Relaxed structures: Pm-3m SrMg(110) on P63/mmc MoS2(0001)

4 cells of SrMg(110) on 11 of MoS2(0001), with [001] along [5-4-10]; the film is strained by +1.8% and −4.5% in the plane and −0.1% along its normal. The learned potential PET-MAD placed the film on the substrate, for up to three pairs of terminations. DFT then relaxed up to 6 Å on each side of the interface, with the rest of the substrate held and the rest of the film rigid, and the same atoms of each slab alone.

The interface (16 Mg, 44 Mo, 88 S and 16 Sr atoms), relaxed in r2SCAN+rVV10:
164
Lattice="-1.5874 8.2483 0 -11.1117 -2.7494 0 0 0 46.08" pbc="T T F"
S -9.525 -1.832 6.583
S -11.113 0.918 6.583
S -7.938 0.918 6.583
S -4.763 0.918 6.583
S -1.589 0.918 6.583
S -9.525 3.667 6.583
S -6.351 3.667 6.583
S -3.176 3.667 6.583
S -7.938 6.417 6.583
S -4.763 6.417 6.583
S -1.589 6.417 6.583
Mo -11.114 -0.916 8.139
Mo -7.939 -0.916 8.139
Mo -4.764 -0.916 8.139
Mo -9.526 1.833 8.139
Mo -6.352 1.833 8.139
Mo -3.177 1.833 8.139
Mo -11.114 4.583 8.139
Mo -7.939 4.583 8.139
Mo -4.764 4.583 8.139
Mo -1.59 4.583 8.139
Mo -3.177 7.332 8.139
S -9.526 -1.831 9.694
S -11.114 0.918 9.694
S -7.939 0.918 9.694
S -4.764 0.918 9.694
S -1.589 0.918 9.694
S -9.526 3.668 9.694
S -6.352 3.668 9.694
S -3.177 3.668 9.694
S -7.939 6.417 9.694
S -4.764 6.417 9.694
S -1.589 6.417 9.694
S -11.112 -0.916 12.744
S -7.937 -0.917 12.744
S -4.762 -0.916 12.744
S -9.524 1.833 12.744
S -6.349 1.833 12.744
S -3.175 1.833 12.744
S -11.112 4.582 12.744
S -7.937 4.582 12.744
S -4.762 4.582 12.744
S -1.587 4.582 12.744
S -3.175 7.332 12.744
Mo -9.524 -1.833 14.3
Mo -11.112 0.916 14.3
Mo -7.937 0.916 14.3
Mo -4.762 0.916 14.3
Mo -1.587 0.916 14.3
Mo -9.524 3.666 14.3
Mo -6.349 3.666 14.3
Mo -3.175 3.666 14.3
Mo -7.937 6.415 14.3
Mo -4.762 6.415 14.3
Mo -1.587 6.415 14.3
S -11.112 -0.916 15.856
S -7.937 -0.917 15.856
S -4.762 -0.916 15.856
S -9.524 1.833 15.856
S -6.349 1.833 15.856
S -3.175 1.833 15.856
S -11.112 4.582 15.856
S -7.937 4.582 15.856
S -4.762 4.582 15.856
S -1.587 4.582 15.856
S -3.175 7.332 15.856
S -9.524 -1.833 18.945
S -11.112 0.916 18.945
S -7.937 0.916 18.945
S -4.762 0.916 18.945
S -1.587 0.916 18.945
S -9.524 3.666 18.945
S -6.349 3.666 18.945
S -3.175 3.666 18.945
S -7.937 6.415 18.945
S -4.762 6.415 18.945
S -1.587 6.415 18.945
Mo -11.112 -0.916 20.501
Mo -7.937 -0.917 20.501
Mo -4.762 -0.916 20.501
Mo -9.524 1.833 20.501
Mo -6.349 1.833 20.501
Mo -3.175 1.833 20.501
Mo -11.112 4.582 20.501
Mo -7.937 4.582 20.501
Mo -4.762 4.582 20.501
Mo -1.587 4.582 20.501
Mo -3.175 7.332 20.501
S -9.524 -1.833 22.057
S -11.112 0.916 22.057
S -7.937 0.916 22.057
S -4.762 0.916 22.057
S -1.587 0.916 22.057
S -9.524 3.666 22.057
S -6.349 3.666 22.057
S -3.175 3.666 22.057
S -7.937 6.415 22.057
S -4.762 6.415 22.057
S -1.587 6.415 22.057
S -11.095 4.587 25.041
S -11.131 -0.932 25.061
S -7.938 -0.896 25.068
S -4.762 -0.89 25.066
S -9.524 1.849 25.052
S -3.169 1.836 25.143
S -6.303 1.859 25.108
S -7.919 4.586 25.097
S -4.755 4.58 25.112
S -1.598 4.56 25.078
S -3.19 7.343 25.091
Mo -9.553 -1.844 26.611
Mo -11.09 0.894 26.615
Mo -7.938 0.962 26.609
Mo -9.542 3.673 26.626
Mo -7.914 6.439 26.623
Mo -4.809 6.424 26.639
Mo -1.551 6.422 26.6
Mo -4.745 0.887 26.682
Mo -1.566 0.93 26.672
Mo -6.333 3.69 26.677
Mo -3.176 3.671 26.678
S -7.976 -0.872 28.121
S -9.533 1.827 28.22
S -11.116 4.585 28.234
S -7.968 4.639 28.239
S -1.509 4.609 28.163
S -3.162 7.263 28.169
S -11.069 -0.899 28.269
S -4.777 -0.93 28.284
S -6.328 1.821 28.254
S -4.79 4.624 28.289
S -3.169 1.826 28.354
Sr -1.472 0.463 30.591
Sr -7.859 2.887 30.6
Sr -2.854 4.098 30.602
Mg -10.44 0.493 30.709
Mg -4.868 1.136 30.736
Mg -5.608 6.035 30.729
Sr -7.349 -1.509 30.798
Mg -11.284 3.933 30.87
Mg -2.943 6.393 33.275
Mg -7.73 0.843 33.415
Mg -2.184 2.142 33.502
Mg -8.55 4.774 33.531
Sr -10.074 -1.915 33.624
Sr -5.321 3.576 33.604
Sr -4.559 -0.586 33.688
Sr -10.943 2.125 33.671
Sr -7.32 -1.276 36.439
Sr -1.764 0.099 36.439
Sr -8.114 2.848 36.439
Sr -2.558 4.223 36.439
Mg -10.491 0.101 36.65
Mg -4.935 1.476 36.65
Mg -11.284 4.225 36.65
Mg -5.728 5.6 36.65
Mg -7.728 0.787 39.189
Mg -2.172 2.162 39.189
Mg -8.522 4.911 39.189
Mg -2.966 6.286 39.189
Sr -10.107 -1.96 39.558
Sr -4.551 -0.585 39.558
Sr -10.901 2.165 39.558
Sr -5.345 3.539 39.558

The strained slab of Pm-3m SrMg(110) alone (16 Mg and 16 Sr atoms), relaxed in r2SCAN+rVV10:
32
Lattice="-1.5874 8.2483 0 -11.1117 -2.7494 0 0 0 22.4" pbc="T T F"
Sr -0.903 0.32 6.506
Sr -7.246 3.073 6.495
Sr -7.14 -1.255 6.791
Sr -2.378 4.243 6.796
Mg -10.024 0.705 7.197
Mg -10.638 3.904 7.247
Mg -5.264 6.201 7.2
Mg -4.291 1.157 7.253
Mg -7.732 1.163 9.473
Mg -2.082 1.866 9.541
Mg -8.43 4.614 9.531
Mg -2.972 6.658 9.485
Sr -9.858 -1.853 9.863
Sr -5.097 3.646 9.863
Sr -4.727 -0.622 10.105
Sr -11.073 2.128 10.104
Sr -7.298 -1.255 12.778
Sr -1.742 0.12 12.778
Sr -8.091 2.869 12.778
Sr -2.535 4.244 12.778
Mg -10.468 0.122 12.988
Mg -4.912 1.497 12.988
Mg -11.262 4.246 12.988
Mg -5.706 5.621 12.988
Mg -7.705 0.808 15.528
Mg -2.149 2.183 15.528
Mg -8.499 4.932 15.528
Mg -2.943 6.307 15.528
Sr -10.084 -1.939 15.897
Sr -4.528 -0.564 15.897
Sr -10.878 2.185 15.897
Sr -5.322 3.56 15.897
